Relaxed point defects in InTa7O19 (P-6c2)

Each is one defect in a periodic cell, named by the atoms that it adds and removes. Nearby atoms may have rearranged, and its site needn't be the most stable one. Unless it was free, the lattice is the bulk crystal's, which may come from another functional.

O in place of one In atom (In5O115Ta42, charge -1), loosely relaxed in r2SCAN:
162
Lattice="9.2849 5.3606 0 0 10.7213 0 0 0 20.0114" pbc="T T T"
In 3.029 5.407 0.014
In 6.22 10.602 0.004
O 8.091 4.87 0.142
O 7.606 14.49 0.984
O 1.668 4.002 1.14
O 4.937 4.778 1.097
O 2.605 7.3 1.131
O 4.905 9.218 1.09
O 8.147 10.346 1.091
O 5.453 12.674 1.119
O 8.732 7.659 1.181
O 2.27 10.077 1.173
O 9.264 5.357 2.586
O 3.081 5.369 2.849
O 6.193 10.753 2.756
O 1.493 1.765 3.026
O 7.004 5.788 3.013
O 0.702 5.939 3.042
O 4.758 7.165 3.016
Ta 8.476 7.176 3.043
O 0.772 8.556 3.042
Ta 1.951 10.526 3.035
O 7.709 12.583 3.026
O 3.8 3.01 3.108
Ta 1.998 3.693 3.124
Ta 5.073 5.268 3.079
Ta 2.198 7.166 3.116
O 6.99 8.512 3.095
Ta 5.091 9.113 3.107
Ta 8.168 10.61 3.095
O 3.872 11.137 3.103
Ta 8.13 14.535 3.147
O 6.144 3.596 3.215
Ta 5.325 12.494 3.179
O 0.026 3.636 3.362
O 3.125 8.896 3.351
O 2.05 4.02 5.017
O 4.846 5.125 4.986
O 2.448 6.95 5.009
O 8.654 6.965 4.978
O 5.166 9.386 5.02
O 1.707 10.466 4.977
O 7.888 10.557 5.014
O 5.574 12.344 5.044
O 8.199 14.735 4.995
O 0.012 3.587 6.742
O 6.19 3.579 6.757
Ta 8.456 7.15 6.844
O 3.104 8.924 6.754
Ta 1.976 10.571 6.838
O 1.558 1.79 6.924
Ta 1.992 3.729 6.886
Ta 5.09 5.246 6.868
O 6.976 5.823 6.945
Ta 2.226 7.141 6.879
O 4.697 7.161 6.948
O 0.758 8.473 6.922
Ta 5.091 9.098 6.882
Ta 8.162 10.581 6.884
O 3.867 11.171 6.943
Ta 5.324 12.508 6.927
Ta 8.167 14.454 6.916
O 3.853 3.082 6.985
O 0.761 5.828 6.972
O 6.981 8.489 6.952
O 7.756 12.525 6.991
O 3.112 5.366 7.267
O 0.009 10.722 7.263
O 6.193 10.729 7.33
O 1.673 3.912 8.905
O 5.095 4.854 8.896
O 2.55 7.338 8.894
O 8.784 7.34 8.892
O 4.755 9.264 8.91
O 1.98 10.196 8.884
O 8.184 10.201 8.918
O 5.649 12.712 8.926
O 7.86 14.637 8.906
In 0.054 0.036 9.995
Ta 0.016 3.57 10.006
Ta 6.197 3.591 9.994
In 3.084 5.385 9.99
Ta 3.094 8.94 9.998
In 6.207 10.697 9.993
O 0.539 1.971 11.121
O 4.526 3.913 11.079
O 1.135 4.844 11.101
O 7.331 4.871 11.089
O 3.628 7.331 11.089
O 1.451 9.302 11.112
O 7.631 9.264 11.108
O 4.227 10.208 11.096
O 6.753 12.7 11.095
O 3.105 5.361 12.727
O 6.203 10.734 12.744
O 0.005 0.01 12.76
O 5.458 5.842 13.006
O 1.543 7.165 13.049
O 5.432 8.471 13.027
O 4.62 12.514 13.012
O 2.334 3.111 13.087
Ta 4.201 3.708 13.069
Ta 1.131 5.23 13.127
Ta 7.318 5.205 13.076
Ta 3.964 7.138 13.122
O 7.736 7.14 13.1
Ta 7.298 9.073 13.114
Ta 4.22 10.578 13.107
O 2.336 11.187 13.072
O 8.54 11.226 13.069
Ta 7.065 12.511 13.098
O 8.519 13.859 13.051
Ta 0.85 1.785 13.17
O 0.004 3.59 13.229
O 6.193 3.582 13.17
O 3.111 8.935 13.245
Ta 1.128 9.099 13.152
O 0.624 1.595 15.028
O 4.295 3.975 14.975
O 7.509 5.048 15.025
O 1.404 5.137 14.984
O 3.805 6.929 14.987
O 1.069 9.375 15.021
O 7.269 9.376 14.984
O 4.502 10.466 14.976
O 6.799 12.463 15.01
O 3.138 8.878 16.641
O 0.024 3.614 16.66
Ta 4.129 3.658 16.82
O 2.333 3.039 16.86
Ta 7.378 5.157 16.866
Ta 1.11 5.269 16.895
Ta 4.052 7.114 16.906
O 1.449 7.168 16.904
O 5.483 8.452 16.943
Ta 7.35 9.089 16.882
Ta 4.207 10.518 16.872
O 4.622 12.474 16.871
Ta 7.006 12.498 16.892
Ta 0.808 1.76 16.971
O 5.534 5.857 16.962
O 7.82 7.127 16.965
Ta 1.139 9.101 16.954
O 2.303 11.117 16.969
O 8.496 11.219 16.965
O 8.457 13.9 16.959
O 6.14 3.582 17.145
O 3.113 5.351 17.126
O 6.187 10.702 17.147
O 9.276 16.06 17.43
O 0.615 2.278 18.828
O 1.7 9.075 18.813
O 4.214 3.774 18.924
O 1.17 4.989 18.883
O 3.731 7.207 18.888
O 7.644 9.304 18.872
O 4.289 10.153 18.867
O 6.602 12.505 18.941
O 7.095 4.775 19.09
Ta 5.805 3.358 19.908
Ta 0.024 3.635 20.006
Ta 3.15 8.904 20.001

O in place of one In atom (In5O115Ta42, charge -3), loosely relaxed in r2SCAN:
162
Lattice="9.2849 5.3606 0 0 10.7213 0 0 0 20.0114" pbc="T T T"
Ta 0.017 3.66 0.001
In 3.127 5.355 -0.001
In 6.202 10.699 0.026
O 2.626 7.281 1.142
O 4.902 9.23 1.091
O 8.152 10.354 1.099
O 5.534 12.668 1.108
O 1.687 3.989 1.151
O 4.961 4.798 1.174
O 8.748 7.665 1.198
O 2.263 10.05 1.184
O 7.521 14.476 1.246
O 9.276 5.362 2.654
O 6.192 10.745 2.757
O 3.097 5.363 2.903
O 1.504 1.759 3.038
O 7.003 5.823 3.049
O 0.698 5.925 3.039
O 4.77 7.183 3.041
O 0.765 8.535 3.047
Ta 1.956 10.517 3.042
O 3.789 2.971 3.076
Ta 2.012 3.687 3.123
Ta 5.105 5.287 3.102
Ta 2.19 7.148 3.116
Ta 8.492 7.175 3.051
O 7.007 8.542 3.107
Ta 5.079 9.126 3.113
Ta 8.154 10.582 3.116
O 3.886 11.111 3.103
Ta 5.342 12.51 3.136
O 7.689 12.539 3.129
Ta 8.12 14.497 3.074
O 0.044 3.629 3.38
O 6.118 3.601 3.403
O 3.116 8.883 3.368
O 2.063 3.991 5.034
O 4.816 5.18 5.033
O 2.418 6.952 5.025
O 8.665 6.991 4.996
O 5.171 9.379 5.032
O 1.721 10.46 4.989
O 7.89 10.526 5.039
O 5.525 12.3 5.049
O 8.187 14.755 5.01
O 0.035 3.605 6.778
O 6.155 3.598 6.79
O 3.105 8.904 6.757
O 1.536 1.77 6.935
Ta 2.024 3.696 6.899
Ta 5.101 5.297 6.89
O 6.997 5.832 6.949
Ta 2.187 7.14 6.893
Ta 8.481 7.167 6.855
O 0.757 8.508 6.938
Ta 5.087 9.124 6.895
Ta 1.969 10.541 6.851
Ta 8.153 10.58 6.902
Ta 5.344 12.502 6.912
Ta 8.142 14.484 6.867
O 3.828 3.014 7.016
O 0.718 5.879 7.003
O 4.742 7.19 7.003
O 7.001 8.52 6.963
O 3.877 11.13 6.967
O 7.715 12.538 6.974
O 0.004 0.006 7.286
O 3.107 5.368 7.258
O 6.195 10.734 7.371
O 1.68 3.91 8.911
O 5.081 4.874 8.914
O 2.546 7.341 8.899
O 8.77 7.347 8.908
O 4.758 9.261 8.93
O 1.988 10.192 8.898
O 8.184 10.217 8.94
O 5.656 12.707 8.948
O 7.85 14.661 8.914
In 0.012 0.016 10.006
Ta 0.01 3.578 10.017
Ta 6.205 3.594 10.013
In 3.105 5.373 10.003
Ta 3.104 8.943 10.007
In 6.205 10.728 10.007
O 0.534 1.976 11.119
O 4.545 3.901 11.092
O 7.324 4.837 11.135
O 1.127 4.854 11.09
O 3.649 7.329 11.075
O 1.448 9.297 11.11
O 7.623 9.265 11.118
O 4.24 10.226 11.104
O 6.769 12.7 11.122
O 3.105 5.362 12.675
O 0.013 0.011 12.765
O 6.211 10.722 12.773
O 5.433 5.775 13.048
O 1.589 7.171 13.049
O 5.452 8.401 13.016
O 8.598 11.275 13.04
O 4.588 12.533 13.007
O 2.316 3.145 13.069
Ta 4.22 3.74 13.111
Ta 1.149 5.219 13.124
Ta 3.953 7.127 13.116
O 7.748 7.121 13.096
Ta 7.275 9.031 13.127
Ta 1.158 9.115 13.149
Ta 4.218 10.625 13.117
O 2.328 11.195 13.061
Ta 7.105 12.496 13.121
O 8.533 13.885 13.109
Ta 0.843 1.801 13.167
Ta 7.34 5.168 13.184
O 3.145 8.952 13.209
O 9.272 8.965 13.228
O 6.204 14.269 13.257
O 0.652 1.632 15.024
O 4.192 3.974 14.99
O 1.42 5.142 14.983
O 3.763 6.938 14.972
O 7.251 9.339 14.992
O 1.153 9.398 15.004
O 4.487 10.502 14.982
O 6.842 12.332 15.005
O 7.536 5.116 15.071
O 3.177 8.934 16.638
O 9.275 8.967 16.648
O 8.585 13.806 16.828
O 6.207 14.241 16.827
O 2.302 3.156 16.919
Ta 4.217 3.725 16.893
Ta 1.166 5.185 16.905
O 5.418 5.755 16.857
O 1.627 7.141 16.896
Ta 3.966 7.118 16.898
Ta 7.301 9.028 16.905
Ta 1.176 9.089 16.933
Ta 4.207 10.606 16.896
O 4.541 12.512 16.942
Ta 7.129 12.465 16.893
Ta 0.817 1.785 16.975
Ta 7.338 5.152 16.993
O 7.796 7.123 16.974
O 5.49 8.358 16.974
O 2.313 11.167 16.984
O 8.604 11.236 17.003
O 6.202 10.703 17.12
O 3.12 5.346 17.235
O 0.019 10.702 17.305
O 0.575 2.281 18.83
O 1.716 9.086 18.803
O 7.662 14.913 18.821
O 4.447 3.854 18.921
O 1.182 4.978 18.922
O 3.764 7.223 18.914
O 7.631 9.33 18.877
O 4.296 10.166 18.867
O 6.673 12.545 18.902
O 6.861 5.401 19.137
Ta 3.168 8.888 20
Ta 6.141 14.215 19.996

O in place of one In atom (In5O115Ta42, charge -5, atomic moments summing to 1.7 μB), loosely relaxed in r2SCAN:
162
Lattice="9.2849 5.3606 0 0 10.7213 0 0 0 20.0114" pbc="T T T"
O 8.9 5.264 0.039
Ta 3.183 8.895 0.006
In 6.194 10.717 0.028
Ta 6.092 14.226 0.005
O 1.678 4.001 1.115
O 4.991 4.81 1.114
O 2.623 7.285 1.114
O 4.914 9.233 1.114
O 8.127 10.373 1.114
O 5.537 12.572 1.114
O 8.734 7.718 1.212
O 2.285 10.079 1.18
O 7.565 14.417 1.189
O 9.279 5.361 2.649
O 3.101 5.358 2.81
O 6.195 10.728 2.822
O 1.521 1.771 3.003
O 3.814 3.02 3.033
O 6.987 5.806 2.996
O 0.732 5.881 3.029
O 4.721 7.164 3.031
O 0.773 8.513 3.003
Ta 1.959 10.533 3.047
Ta 1.997 3.705 3.105
Ta 5.087 5.255 3.105
Ta 2.22 7.142 3.104
Ta 8.469 7.165 3.052
O 6.98 8.494 3.124
Ta 5.081 9.109 3.138
Ta 8.165 10.585 3.135
O 3.873 11.13 3.127
Ta 5.33 12.497 3.144
O 7.726 12.528 3.134
Ta 8.139 14.478 3.056
O 6.139 3.582 3.348
O 0.032 3.615 3.387
O 3.112 8.893 3.356
O 2.096 3.993 4.986
O 4.802 5.171 4.986
O 2.419 6.924 4.986
O 8.639 6.955 4.975
O 5.153 9.372 5.041
O 1.707 10.481 4.973
O 7.882 10.508 5.04
O 5.534 12.306 5.042
O 8.215 14.731 4.975
O 0.039 3.562 6.646
O 6.183 3.614 6.661
O 3.067 8.911 6.653
Ta 8.46 7.156 6.849
Ta 1.97 10.554 6.85
O 1.579 1.771 6.918
O 3.856 3.064 6.928
Ta 2.011 3.71 6.878
Ta 5.089 5.267 6.881
O 0.75 5.82 6.918
O 6.962 5.861 6.926
Ta 2.21 7.133 6.878
O 4.678 7.176 6.917
O 0.735 8.449 6.917
Ta 5.058 9.117 6.924
Ta 8.162 10.552 6.921
Ta 5.354 12.517 6.927
Ta 8.153 14.462 6.854
O 6.984 8.512 6.992
O 3.881 11.136 6.994
O 7.715 12.515 6.993
O 3.104 5.36 7.183
O 9.284 16.079 7.176
O 6.191 10.726 7.391
O 4.492 9.112 8.836
O 8.442 10.058 8.835
O 5.647 12.998 8.838
O 1.808 3.856 8.891
O 5.048 4.999 8.892
O 2.443 7.229 8.891
O 8.831 7.282 8.876
O 1.893 10.162 8.873
O 7.857 14.722 8.874
Ta 0.098 3.505 10.005
Ta 6.207 3.691 10.008
In 3.099 5.361 9.984
Ta 2.99 8.886 10.007
In 0.009 10.724 10.031
In 6.192 10.723 10.012
O 0.642 1.866 11.13
O 4.523 3.986 11.113
O 1.196 4.813 11.112
O 7.357 4.977 11.126
O 3.574 7.283 11.112
O 1.301 9.237 11.127
O 7.882 9.097 11.189
O 3.942 10.066 11.19
O 6.75 12.999 11.191
O 6.194 10.723 12.669
O 3.099 5.359 12.788
O 0.002 10.72 12.829
O 2.344 3.06 13.041
O 5.475 5.878 13.033
O 1.484 7.158 13.039
O 5.43 8.5 13.013
O 8.507 11.186 13.011
O 4.641 12.49 13.008
Ta 4.187 3.696 13.108
Ta 1.12 5.234 13.108
Ta 3.98 7.131 13.112
O 7.768 7.158 13.139
Ta 7.335 9.091 13.097
Ta 4.216 10.535 13.101
O 2.324 11.145 13.145
Ta 7.026 12.523 13.102
O 8.489 13.866 13.141
Ta 0.845 1.772 13.174
Ta 7.325 5.201 13.168
Ta 1.118 9.095 13.173
O 0.042 3.587 13.356
O 6.16 3.603 13.36
O 3.091 8.894 13.366
O 4.109 3.985 14.984
O 1.405 5.164 14.983
O 3.781 6.915 14.983
O 7.248 9.364 14.993
O 4.503 10.491 14.991
O 6.837 12.305 14.992
O 0.652 1.592 15.06
O 7.581 5.135 15.054
O 1.044 9.355 15.054
O 3.135 8.929 16.63
O 6.165 14.261 16.644
O 9.27 8.973 16.665
O 2.302 3.118 16.914
Ta 4.191 3.701 16.885
Ta 1.13 5.224 16.884
O 5.435 5.812 16.917
Ta 3.954 7.131 16.891
O 1.572 7.162 16.913
O 5.448 8.438 16.938
Ta 7.3 9.07 16.884
Ta 4.216 10.562 16.883
O 8.562 11.257 16.938
O 4.56 12.492 16.938
Ta 7.063 12.507 16.886
Ta 0.82 1.785 16.975
Ta 7.317 5.177 16.962
O 7.756 7.143 17.015
Ta 1.138 9.116 16.972
O 2.305 11.143 17.008
O 8.506 13.873 17.01
O 3.1 5.353 17.191
O 6.197 10.722 17.166
O 9.278 5.363 17.383
O 0.57 2.3 18.845
O 6.994 4.665 18.823
O 1.74 9.071 18.821
O 4.371 3.843 18.899
O 1.16 5.01 18.899
O 3.77 7.219 18.902
O 7.619 9.366 18.879
O 4.303 10.164 18.878
O 6.65 12.626 18.877
Ta 0.004 3.683 20.004
In 3.101 5.364 19.983

O in place of one In atom (In5O115Ta42, charge -2, atomic moments summing to 0.9 μB), loosely relaxed in r2SCAN:
162
Lattice="9.2849 5.3606 0 0 10.7213 0 0 0 20.0114" pbc="T T T"
Ta 0.029 3.642 0.012
In 3.095 5.361 0.003
Ta 3.181 8.877 0.006
In 6.214 10.666 0.012
Ta 6.031 14.15 0.123
O 2.621 7.258 1.138
O 4.905 9.207 1.095
O 8.138 10.341 1.097
O 5.465 12.592 1.123
O 1.682 3.969 1.156
O 4.827 4.672 1.249
O 8.722 7.639 1.174
O 2.265 10.045 1.179
O 7.57 14.389 1.171
O 9.254 16.055 2.627
O 6.181 10.712 2.766
O 3.063 5.335 2.94
O 1.478 1.72 3.024
O 6.984 5.773 3.009
O 0.67 5.917 3.034
O 4.751 7.149 3.043
Ta 8.469 7.148 3.04
O 0.745 8.519 3.039
Ta 1.931 10.482 3.04
O 3.769 2.917 3.146
Ta 2.005 3.644 3.137
Ta 2.171 7.118 3.124
O 6.988 8.5 3.104
Ta 5.063 9.097 3.118
Ta 8.145 10.559 3.119
O 3.875 11.066 3.133
O 7.661 12.514 3.137
Ta 8.099 14.474 3.061
Ta 5.068 5.261 3.152
Ta 5.327 12.458 3.194
O 0.031 3.6 3.361
O 6.1 3.564 3.354
O 3.1 8.851 3.353
O 2.034 3.956 5.04
O 2.391 6.945 5.03
O 8.646 6.963 4.984
O 5.163 9.344 5.034
O 1.699 10.422 4.984
O 7.886 10.495 5.04
O 8.161 14.727 4.991
O 4.818 5.137 5.051
O 5.538 12.268 5.072
O 0.039 3.59 6.795
O 6.127 3.577 6.811
Ta 8.493 7.151 6.845
O 3.101 8.864 6.778
Ta 1.956 10.498 6.84
O 1.509 1.732 6.911
Ta 2.032 3.659 6.905
Ta 5.106 5.306 6.918
O 7.01 5.799 6.941
Ta 2.155 7.11 6.903
O 0.744 8.502 6.924
Ta 5.082 9.112 6.9
Ta 8.139 10.555 6.906
Ta 5.335 12.473 6.938
Ta 8.12 14.468 6.855
O 3.801 2.943 7.04
O 0.687 5.88 7.013
O 4.776 7.178 7.017
O 7.012 8.512 6.962
O 3.876 11.082 6.957
O 7.688 12.521 6.97
O 3.101 5.345 7.219
O 9.28 16.062 7.303
O 6.189 10.712 7.39
O 1.691 3.905 8.908
O 5.051 4.856 8.91
O 2.547 7.306 8.905
O 8.782 7.334 8.911
O 4.768 9.236 8.94
O 1.99 10.181 8.894
O 8.187 10.213 8.947
O 7.837 14.608 8.903
O 5.62 12.67 8.963
In 0.061 10.74 9.946
Ta 0.029 3.571 10.005
In 3.102 5.373 10.024
Ta 3.112 8.931 10.001
In 6.211 10.688 10.03
Ta 6.198 14.27 9.969
O 0.571 1.985 11.115
O 4.572 3.915 11.104
O 1.15 4.85 11.099
O 7.346 4.886 11.054
O 3.653 7.341 11.091
O 1.467 9.298 11.113
O 7.647 9.257 11.114
O 4.231 10.22 11.103
O 6.776 12.73 11.111
O 0.031 0.029 12.736
O 3.125 5.376 12.711
O 6.224 10.75 12.709
Ta 7.319 5.25 12.981
O 5.461 5.865 13.002
O 1.583 7.171 13.049
O 7.733 7.172 13.049
O 4.666 12.534 13.045
O 8.554 13.846 13.024
Ta 0.891 1.797 13.149
O 2.357 3.135 13.064
Ta 4.234 3.734 13.108
Ta 1.154 5.229 13.128
Ta 3.957 7.164 13.125
O 5.436 8.505 13.056
Ta 1.132 9.109 13.14
Ta 7.319 9.1 13.121
Ta 4.25 10.592 13.121
O 2.377 11.221 13.072
O 8.562 11.22 13.068
Ta 7.085 12.526 13.124
O 0.024 3.595 13.238
O 6.231 3.611 13.238
O 3.122 8.961 13.245
O 7.657 5.105 14.907
O 0.67 1.636 15.016
O 4.238 4.014 14.987
O 1.437 5.146 14.987
O 3.81 6.95 14.986
O 1.111 9.386 15.008
O 7.284 9.4 14.991
O 4.53 10.509 14.993
O 6.876 12.384 15.015
O 3.192 8.933 16.642
O 0.035 3.646 16.659
Ta 7.418 5.205 16.709
O 6.233 14.31 16.775
O 2.361 3.129 16.916
Ta 4.235 3.722 16.886
Ta 1.176 5.26 16.906
O 5.542 5.844 16.887
Ta 4.044 7.146 16.906
O 1.584 7.183 16.892
O 7.824 7.155 16.909
Ta 1.196 9.133 16.948
Ta 7.354 9.094 16.893
Ta 4.248 10.585 16.9
O 4.62 12.521 16.949
Ta 7.099 12.524 16.921
Ta 0.862 1.816 16.957
O 5.513 8.449 16.966
O 2.345 11.163 16.977
O 8.594 11.283 16.988
O 8.542 13.922 16.956
O 3.157 5.376 17.169
O 6.232 10.74 17.166
O 0.032 0.023 17.326
O 0.592 2.288 18.821
O 7.241 4.643 18.831
O 1.732 9.097 18.812
O 4.487 3.935 18.892
O 1.214 4.982 18.906
O 3.773 7.218 18.899
O 7.659 9.339 18.87
O 4.315 10.162 18.878
O 6.664 12.625 18.925
O 6.667 5.568 19.618

O in place of one In atom (In5O115Ta42, charge +2, atomic moments summing to 0.8 μB), loosely relaxed in r2SCAN:
162
Lattice="9.2849 5.3606 0 0 10.7213 0 0 0 20.0114" pbc="T T T"
O 8.074 4.678 0.021
In 2.997 5.433 0.02
Ta 9.283 9.088 0.031
O 7.67 14.45 0.895
O 1.662 4.024 1.139
O 4.921 4.8 1.05
O 2.62 7.299 1.137
O 8.735 7.653 1.125
O 4.918 9.206 1.1
O 8.125 10.375 1.092
O 5.249 12.536 1.089
O 2.319 10.059 1.178
O 9.281 16.075 2.546
O 3.09 5.366 2.836
O 6.192 10.745 2.78
O 1.499 1.769 3.028
O 6.172 3.563 2.983
O 7.026 5.75 3.03
O 0.718 5.929 3.046
O 4.759 7.133 3.027
O 3.83 3.057 3.143
Ta 2.001 3.71 3.132
Ta 5.069 5.234 3.107
Ta 2.206 7.161 3.117
Ta 8.495 7.153 3.076
O 6.996 8.457 3.065
O 0.775 8.562 3.066
Ta 5.124 9.071 3.114
Ta 1.944 10.542 3.114
Ta 8.172 10.634 3.122
O 3.84 11.164 3.142
O 7.73 12.582 3.059
Ta 5.315 12.478 3.215
Ta 8.151 14.539 3.207
O 0.019 3.628 3.292
O 3.13 8.91 3.296
O 2.018 4.028 5.009
O 4.903 5.057 4.98
O 2.481 6.973 4.995
O 8.661 6.954 4.969
O 5.148 9.372 5.005
O 1.676 10.465 4.992
O 7.895 10.519 5.01
O 8.168 14.738 5.017
O 5.581 12.389 5.051
O 0.002 3.583 6.749
O 3.112 8.932 6.728
O 6.198 14.284 6.805
O 1.542 1.788 6.915
Ta 1.98 3.738 6.89
Ta 5.1 5.232 6.895
O 0.782 5.819 6.946
Ta 2.247 7.144 6.883
O 4.687 7.146 6.928
Ta 8.457 7.145 6.868
O 0.776 8.482 6.931
O 6.971 8.462 6.94
Ta 5.1 9.082 6.895
Ta 1.976 10.569 6.883
Ta 8.172 10.591 6.896
O 3.839 3.083 6.977
O 6.979 5.816 6.955
O 3.851 11.183 6.956
Ta 5.298 12.508 6.962
O 7.796 12.518 6.994
Ta 8.175 14.439 6.973
O 3.118 5.361 7.247
O 0.008 10.72 7.282
O 6.194 10.729 7.279
O 1.664 3.931 8.903
O 5.09 4.845 8.894
O 2.573 7.337 8.884
O 8.778 7.342 8.895
O 4.761 9.265 8.897
O 1.989 10.199 8.894
O 8.167 10.2 8.909
O 5.646 12.692 8.931
O 7.877 14.611 8.928
In 0.062 0.037 10
Ta 0.014 3.582 9.995
Ta 6.189 3.582 10.005
In 3.078 5.392 9.991
Ta 3.104 8.936 10.007
In 6.209 10.693 10.012
O 0.554 1.981 11.106
O 4.52 3.918 11.08
O 1.131 4.851 11.116
O 7.313 4.889 11.071
O 3.622 7.328 11.101
O 1.457 9.292 11.111
O 7.644 9.278 11.118
O 4.233 10.195 11.098
O 6.742 12.712 11.102
O 0.003 0.011 12.725
O 6.208 10.743 12.747
O 3.107 5.361 12.756
Ta 7.305 5.227 13.031
O 5.469 5.885 13.009
O 4.618 12.503 13.027
O 8.524 13.86 13.046
Ta 0.852 1.785 13.114
O 2.334 3.093 13.062
Ta 4.191 3.686 13.052
Ta 1.127 5.24 13.119
Ta 3.966 7.142 13.116
O 1.54 7.169 13.077
O 7.746 7.16 13.061
O 5.43 8.502 13.061
Ta 1.125 9.106 13.132
Ta 7.311 9.092 13.114
Ta 4.229 10.562 13.107
O 2.329 11.174 13.088
O 8.538 11.224 13.071
Ta 7.068 12.525 13.101
O 6.188 3.598 13.178
O 0.016 3.592 13.261
O 3.106 8.934 13.258
O 0.594 1.574 15.005
O 4.266 3.989 14.96
O 1.378 5.129 15.014
O 7.544 5.084 14.99
O 3.778 6.942 15.001
O 1.06 9.389 15.031
O 7.32 9.387 15.008
O 4.515 10.452 14.987
O 6.812 12.462 15.017
O 3.141 8.899 16.702
O 2.338 2.988 16.82
O 0.037 3.622 16.75
Ta 4.116 3.645 16.786
Ta 7.377 5.169 16.803
Ta 0.807 1.747 16.875
Ta 1.099 5.331 16.898
Ta 4.037 7.102 16.89
O 7.819 7.132 16.929
O 5.472 8.468 16.935
Ta 7.328 9.07 16.886
Ta 1.147 9.159 16.925
Ta 4.242 10.527 16.868
O 4.636 12.471 16.864
Ta 7.011 12.53 16.89
O 5.54 5.881 16.97
O 1.509 7.216 16.955
O 2.288 11.099 16.966
O 8.531 11.302 16.968
O 8.467 13.953 16.959
O 6.137 3.611 17.062
O 3.116 5.335 17.173
O 6.212 10.724 17.184
O 9.27 5.367 17.487
O 0.581 2.354 18.809
O 4.157 3.646 18.911
O 1.159 5.019 18.895
O 3.747 7.204 18.902
O 1.702 9.09 18.875
O 7.636 9.343 18.868
O 4.313 10.141 18.871
O 6.615 12.592 18.96
O 7.068 4.791 19.136
Ta 5.623 3.258 19.993
Ta 3.226 8.857 19.985
In 6.207 10.602 19.991

Ta in place of one O atom (In6O113Ta43, charge +1), loosely relaxed in r2SCAN:
162
Lattice="9.2849 5.3606 0 0 10.7213 0 0 0 20.0114" pbc="T T T"
Ta 6.19 3.574 0.001
O 1.652 3.863 1.069
O 5.083 4.856 1.095
O 2.588 7.313 1.086
O 8.716 7.357 1.069
O 4.754 9.302 1.079
O 1.96 10.18 1.085
O 8.221 10.216 1.078
O 5.635 12.69 1.092
O 7.847 14.612 1.094
O 0.015 10.658 2.726
O 6.131 10.744 2.746
O 3.152 5.396 2.757
O 1.397 1.838 3
Ta 1.941 3.777 3
O 0.802 5.64 3.007
O 4.798 7.192 3.011
Ta 8.508 7.162 3.004
O 0.726 8.34 3.019
O 7.095 8.592 3.009
Ta 8.133 10.522 3.001
O 3.78 11.242 3.021
O 3.793 3.082 3.095
Ta 5.132 5.269 3.112
O 7.004 5.862 3.111
Ta 2.22 7.128 3.097
Ta 5.084 9.097 3.097
Ta 1.974 10.584 3.097
Ta 5.278 12.535 3.111
O 7.776 12.466 3.103
Ta 8.172 14.402 3.117
O 6.186 3.577 3.198
O 3.094 8.921 3.215
Ta 0.005 3.577 5.016
O 2.006 3.974 5.025
O 4.856 5.123 4.992
O 2.446 6.94 4.969
O 8.655 7.002 5.036
O 5.145 9.367 4.971
O 1.691 10.487 4.969
O 7.938 10.459 5.033
O 5.523 12.354 4.994
O 8.204 14.692 4.997
O 3.096 8.931 6.652
O 6.189 14.291 6.751
O 1.523 1.789 6.932
Ta 5.082 5.226 6.886
O 0.784 5.783 6.932
Ta 2.242 7.149 6.869
O 4.688 7.162 6.936
O 0.762 8.434 6.934
O 6.972 8.49 6.936
Ta 5.072 9.088 6.873
Ta 1.975 10.572 6.871
O 3.832 11.192 6.935
Ta 5.31 12.51 6.885
Ta 8.173 14.437 6.89
O 3.852 3.094 6.992
Ta 2.003 3.742 7.035
O 6.957 5.818 6.982
Ta 8.423 7.112 7.045
Ta 8.141 10.603 7.046
O 7.767 12.513 6.991
O 3.121 5.384 7.231
O 9.28 8.935 7.239
O 6.153 10.729 7.246
O 0.011 10.682 7.266
O 5.082 4.858 8.905
O 2.574 7.349 8.868
O 4.726 9.266 8.87
O 1.996 10.174 8.868
O 5.632 12.696 8.903
O 7.848 14.606 8.908
O 1.805 3.955 9.025
O 8.711 7.18 9.03
O 8.053 10.313 9.027
Ta 0.003 3.575 10.047
Ta 6.185 3.574 9.989
Ta 3.097 8.932 9.978
In 9.263 16.008 10.05
In 3.16 5.377 10.057
In 6.142 10.774 10.056
O 0.594 2.07 11.144
O 4.551 3.907 11.12
O 1.016 4.845 11.142
O 7.29 4.818 11.119
O 3.639 7.32 11.084
O 7.681 9.18 11.143
O 1.427 9.266 11.083
O 4.217 10.21 11.083
O 6.713 12.717 11.12
O 0.003 0.01 12.679
O 3.084 5.362 12.685
O 6.194 10.715 12.681
O 5.43 5.826 13.049
O 4.629 12.512 13.049
Ta 0.863 1.79 13.125
O 2.325 3.124 13.079
Ta 4.206 3.723 13.12
Ta 1.11 5.214 13.125
Ta 7.313 5.208 13.119
Ta 3.957 7.139 13.109
O 7.729 7.144 13.073
O 1.52 7.151 13.063
O 5.424 8.468 13.062
Ta 1.106 9.079 13.109
Ta 7.304 9.07 13.123
Ta 4.217 10.577 13.109
O 2.339 11.199 13.062
O 8.516 11.19 13.074
Ta 7.043 12.504 13.119
O 8.509 13.841 13.052
O 3.095 8.937 13.207
O 6.188 3.577 13.309
O 9.284 8.939 13.344
O 0.621 1.595 15.016
O 4.151 4.032 15.006
O 1.405 5.112 15.016
O 7.608 5.113 15.005
O 3.712 6.961 14.988
O 1.074 9.383 14.988
O 7.254 9.381 15.017
O 4.497 10.46 14.986
O 6.805 12.3 15.005
O 6.188 3.577 16.742
O 3.094 8.936 16.725
O -0.001 3.579 16.826
Ta 0.862 1.773 16.88
Ta 4.202 3.715 16.884
Ta 1.127 5.223 16.878
Ta 7.31 5.215 16.882
O 5.435 5.84 16.938
Ta 3.954 7.141 16.874
O 1.532 7.154 16.948
O 5.415 8.478 16.943
Ta 1.11 9.081 16.876
Ta 7.289 9.08 16.88
Ta 4.215 10.572 16.871
O 2.335 11.187 16.944
O 4.617 12.509 16.937
Ta 7.051 12.503 16.881
O 8.517 13.834 16.933
O 2.322 3.114 16.952
O 7.721 7.153 16.957
O 8.527 11.193 16.953
O 3.097 5.365 17.293
O 0 10.72 17.298
O 6.184 10.724 17.297
O 0.554 1.952 18.918
O 4.537 3.92 18.9
O 7.31 4.825 18.899
O 1.136 4.871 18.92
O 3.647 7.346 18.887
O 1.444 9.249 18.889
O 7.597 9.277 18.922
O 4.187 10.204 18.885
O 6.712 12.696 18.897
Ta 0.003 3.578 19.896
In 6.133 10.75 19.948
In 3.146 5.39 19.96
Ta 3.096 8.932 19.996
In -0.001 10.666 19.975
